Relaxed point defects in KFeGe2SiO8 (P-1)

Each is one defect in a periodic cell, named by the atoms that it adds and removes. Nearby atoms may have rearranged, and its site needn't be the most stable one. Unless it was free, the lattice is the bulk crystal's, which may come from another functional.

One O vacancy (Fe8Ge16K8O63Si8), relaxed in r2SCAN+U:
103
Lattice="-9.646 -2.6804 6.8679 -8.1541 -12.9732 13.5508 20.1598 7.5201 -0.0918" pbc="T T T"
Fe 5.3 0.912 1.432
O 17.11 6.554 1.524
O 15.232 4.709 1.936
Ge 11.494 3.589 2.3
Si 16.76 5.199 2.288
O 6.61 1.291 2.703
O 1.388 -0.548 2.788
O -3.233 -2.175 4
O 11.759 3.483 3.998
Si 1.523 -0.409 4.411
Ge 6.822 1.273 4.411
O 3.04 0.091 4.789
O 8.466 0.735 4.772
O 0.609 0.873 4.827
Ge 4.425 -0.91 5.147
O 1.158 -1.763 5.17
Ge -3.379 -0.937 5.231
O 6.735 2.81 5.197
O 14.487 2.803 5.176
Fe 0.72 -3.569 5.296
O 5.84 0.095 5.278
Fe 13.045 3.982 5.261
K -2.83 -4.45 5.884
K 9.442 3.167 5.865
O 4.414 -1.776 6.634
O -3.359 -1.826 6.703
O -0.173 -3.735 6.946
O -8.095 -3.606 6.954
K 7.088 -1.162 7.652
K -0.737 -1.097 7.752
O -1.476 -5.799 8.159
Fe 3.434 -1.754 8.239
O 10.642 2.041 8.241
O 9.848 -0.717 8.298
O 2.003 -0.578 8.303
Ge -0.146 -4.688 8.383
Ge -8.091 -4.479 8.436
O -4.987 -3.502 8.489
O 2.806 -3.475 8.457
O -4.201 -6.099 8.648
O 1.312 -5.616 8.704
O 8.039 1.251 8.718
O -6.707 -5.489 8.797
Ge -2.613 -6.752 9.109
Si 2.761 -4.933 9.086
Ge 9.714 0.808 9.097
Si -5.208 -4.925 9.167
O 12.54 -1.496 9.426
O 7.266 -3.378 9.504
O 4.715 -1.342 9.525
O -0.506 -3.584 9.696
O 2.93 -4.925 10.714
O -2.446 -6.682 10.821
O -5.054 -4.845 10.795
O -10.218 -6.724 10.899
Si 7.516 -3.165 11.108
Ge -7.387 -8.971 11.22
Ge 4.94 -1.399 11.23
Si -0.335 -3.298 11.297
O 9.043 -2.631 11.398
O -5.715 -9.426 11.603
O 1.201 -2.815 11.589
O 6.603 -1.899 11.575
O 7.241 -4.504 11.931
Ge 10.396 -3.626 11.881
O 0.264 -7.457 11.976
O -7.479 -7.407 11.959
Fe 6.783 -6.305 12.017
Ge 2.644 -3.71 11.954
O -8.338 -10.142 12.131
O 3.991 -2.61 12.095
Fe -1.231 -6.372 12.206
O -0.768 -4.553 12.197
K -4.794 -7.04 12.536
K 3.197 -7.158 12.555
O 2.629 -4.575 13.44
O 10.344 -4.451 13.386
O 5.764 -6.409 13.588
O -2.326 -6.732 13.713
K -7.049 -11.162 14.502
K 5.21 -3.734 14.454
O -4.088 -10.667 14.961
O 4.247 -8.111 15.04
Fe 1.597 -4.623 15.021
Fe -10.784 -12.128 15.076
Ge 5.739 -7.21 15.107
O 0.989 -6.367 15.161
O -12.278 -11.025 15.299
O -5.739 -8.595 15.342
Ge -2.321 -7.478 15.288
O 1.664 -8.968 15.48
O -0.799 -8.296 15.645
Ge -4.105 -9.155 15.83
Si 0.706 -7.73 15.94
O -9.499 -11.633 16.343
O 5.64 -5.931 16.303
O -4.105 -9.414 17.552
O 0.958 -7.573 17.553
Si -14.413 -13.354 18.023
Ge -9.23 -11.661 18.042
O -12.9 -12.876 18.441
O -14.789 -14.726 18.741
O -10.104 -12.919 18.911
